Relaxed crystal structures

NaZn4As3 (R-3m), relaxed in PBE:
{"group": "R-3m", "cell": {"a": 4.185, "c": 33.186}, "sites": [["Na", "3a", 0, 0, 0], ["Zn", "6c", 0, 0, 0.1993], ["Zn", "6c", 0, 0, 0.4092], ["As", "3b", 0, 0, 0.5], ["As", "6c", 0, 0, 0.2738]]}

LaZn3As3 (P63/mmc), relaxed in PBE:
{"group": "P6_3/mmc", "cell": {"a": 4.227, "c": 20.835}, "sites": [["La", "2a", 0, 0, 0], ["Zn", "4f", "1/3", "2/3", 0.1291], ["Zn", "2d", "1/3", "2/3", 0.75], ["As", "4f", "1/3", "2/3", 0.5878], ["As", "2c", "1/3", "2/3", 0.25]]}
